Relaxed structures: Fm-3m Pt(100) on P6/mmm TaB2(10-12)

5 cells of Pt(100) on 2 of TaB2(10-12), with [031] along [1-210]; the film is strained by +0.9% and −0.9% in the plane and +0.1% along its normal. The learned potential PET-MAD placed the film on the substrate, for up to three pairs of terminations. DFT then relaxed up to 6 Å on each side of the interface, with the rest of the substrate held and the rest of the film rigid, and the same atoms of each slab alone.

The interface (B32Pt30Ta16), relaxed in r2SCAN+rVV10:
78
Lattice="6.1639 0 0 0 6.2812 0 0 0 35.84" pbc="T T F"
B 0.003 4.449 6.881
B 3.084 4.449 6.881
B 1.543 5.237 7.134
B 4.625 5.237 7.134
Ta 1.542 2.974 7.711
Ta 4.624 2.974 7.711
B 1.542 0.523 7.935
B 4.624 0.523 7.935
B 0.001 1.267 8.387
B 3.083 1.267 8.387
Ta 0.001 5.211 9.067
Ta 3.083 5.211 9.067
B 0 2.789 9.496
B 3.082 2.789 9.496
B 1.541 3.577 9.959
B 4.623 3.577 9.959
Ta 1.542 1.198 10.392
Ta 4.624 1.198 10.392
B 1.541 5.116 10.894
B 4.623 5.116 10.894
B 0 5.878 11.352
B 3.082 5.878 11.352
Ta 0 3.489 11.805
Ta 3.082 3.489 11.805
B 3.082 1.114 12.283
B 6.163 1.112 12.278
B 1.541 1.865 12.743
B 4.622 1.865 12.739
Ta 1.539 5.756 13.227
Ta 4.622 5.756 13.228
B 1.538 3.39 13.685
B 4.621 3.391 13.689
B 3.081 4.136 14.173
B 6.153 4.144 14.163
Ta 3.09 1.774 14.593
Ta 6.16 1.784 14.579
B 3.079 5.683 15.081
B 6.157 5.684 15.108
B 1.537 0.172 15.54
B 4.616 0.183 15.546
Ta 1.528 4.06 15.962
Ta 4.625 4.079 16.021
B 1.558 1.733 16.474
B 4.61 1.749 16.522
B 0.003 2.484 16.967
B 3.066 2.438 17.055
Ta 3.067 0.079 17.304
Ta 6.154 0.212 17.311
Pt 2.676 3.873 18.579
Pt 0.263 2.632 19.06
Pt 5.1 4.995 19.067
Pt 3.995 1.409 19.285
Pt 1.493 0.048 19.397
Pt 0.867 4.412 21.137
Pt 5.778 0.726 21.213
Pt 2.124 2.012 21.176
Pt 4.57 3.252 21.192
Pt 3.37 5.67 21.194
Pt 1.493 0.068 23.116
Pt 0.273 2.588 23.143
Pt 2.73 3.848 23.137
Pt 3.946 1.329 23.158
Pt 5.211 5.107 23.16
Pt 5.815 0.704 25.089
Pt 2.116 1.96 25.089
Pt 4.582 3.216 25.089
Pt 0.884 4.473 25.089
Pt 3.349 5.729 25.089
Pt 1.5 0.074 27.05
Pt 3.966 1.33 27.05
Pt 0.268 2.587 27.05
Pt 2.733 3.843 27.05
Pt 5.199 5.099 27.05
Pt 5.814 0.703 28.963
Pt 2.115 1.959 28.963
Pt 4.581 3.215 28.963
Pt 0.883 4.471 28.963
Pt 3.348 5.728 28.963

The strained slab of Fm-3m Pt(100) alone (Pt30), relaxed in r2SCAN+rVV10:
30
Lattice="6.1639 0 0 0 6.2812 0 0 0 23.04" pbc="T T F"
Pt 1.478 0.103 6.669
Pt 3.943 1.359 6.668
Pt 0.243 2.616 6.668
Pt 2.71 3.872 6.668
Pt 5.174 5.13 6.669
Pt 5.793 0.73 8.579
Pt 2.094 1.986 8.578
Pt 4.559 3.242 8.578
Pt 0.86 4.498 8.577
Pt 3.326 5.755 8.579
Pt 1.476 0.101 10.54
Pt 3.941 1.359 10.54
Pt 0.243 2.615 10.539
Pt 2.708 3.869 10.539
Pt 5.174 5.127 10.54
Pt 5.792 0.731 12.498
Pt 2.094 1.987 12.498
Pt 4.559 3.243 12.498
Pt 0.861 4.499 12.498
Pt 3.326 5.755 12.498
Pt 1.478 0.101 14.46
Pt 3.943 1.357 14.46
Pt 0.245 2.613 14.46
Pt 2.71 3.869 14.46
Pt 5.176 5.126 14.46
Pt 5.791 0.73 16.372
Pt 2.093 1.986 16.372
Pt 4.558 3.242 16.372
Pt 0.86 4.498 16.372
Pt 3.325 5.755 16.372

The interface (B32Pt30Ta16), relaxed in r2SCAN+rVV10:
78
Lattice="6.1639 0 0 0 6.2812 0 0 0 35.84" pbc="T T F"
Ta 3.08 0.583 7.038
Ta 6.162 0.583 7.038
B 0.001 4.513 7.384
B 3.083 4.513 7.384
B 1.541 5.202 7.547
B 4.623 5.202 7.547
Ta 1.542 2.939 8.311
Ta 4.624 2.939 8.311
B 1.541 0.521 8.751
B 4.623 0.521 8.751
B 0 1.305 9.199
B 3.082 1.305 9.199
Ta 0.001 5.213 9.682
Ta 3.083 5.213 9.682
B 0 2.84 10.142
B 3.082 2.84 10.142
B 1.541 3.607 10.599
B 4.623 3.607 10.599
Ta 1.542 1.223 11.052
Ta 4.624 1.223 11.052
B 1.541 5.125 11.532
B 4.623 5.125 11.532
B 0 5.874 11.999
B 3.082 5.874 11.999
Ta 3.085 3.496 12.491
Ta 6.162 3.497 12.485
B 0 1.129 12.938
B 3.081 1.122 12.932
B 1.539 1.89 13.408
B 4.624 1.885 13.406
Ta 1.537 5.786 13.838
Ta 4.632 5.792 13.829
B 1.546 3.413 14.366
B 4.621 3.427 14.392
B 3.092 4.19 14.822
B 6.153 4.184 14.856
Ta 3.107 1.779 15.266
Ta 6.147 1.805 15.276
B 0.001 5.713 15.788
B 3.09 5.707 15.783
B 1.536 0.152 16.168
B 4.629 0.132 16.361
Ta 1.554 4.102 16.628
Ta 4.583 4.115 16.755
B 1.528 1.657 17.017
B 4.601 1.658 17.219
B 2.993 2.398 17.448
B 0.029 2.333 17.65
Pt 4.988 0.069 18.696
Pt 2.623 5.112 18.915
Pt 0.181 3.988 18.953
Pt 1.373 1.276 19.054
Pt 3.948 2.719 19.182
Pt 3.257 0.724 21.004
Pt 2.021 3.272 21.041
Pt 4.507 4.588 21.03
Pt 0.784 5.757 20.986
Pt 5.74 1.972 21.058
Pt 5.12 0.124 22.993
Pt 1.43 1.377 22.985
Pt 3.893 2.642 22.981
Pt 0.193 3.899 22.984
Pt 2.65 5.153 22.993
Pt 3.278 0.756 24.934
Pt 5.744 2.013 24.934
Pt 2.046 3.269 24.934
Pt 4.511 4.525 24.934
Pt 0.813 5.782 24.934
Pt 5.128 0.127 26.895
Pt 1.429 1.383 26.895
Pt 3.895 2.639 26.895
Pt 0.197 3.895 26.895
Pt 2.662 5.152 26.895
Pt 3.277 0.755 28.808
Pt 5.743 2.012 28.808
Pt 2.045 3.268 28.808
Pt 4.51 4.524 28.808
Pt 0.812 5.78 28.808
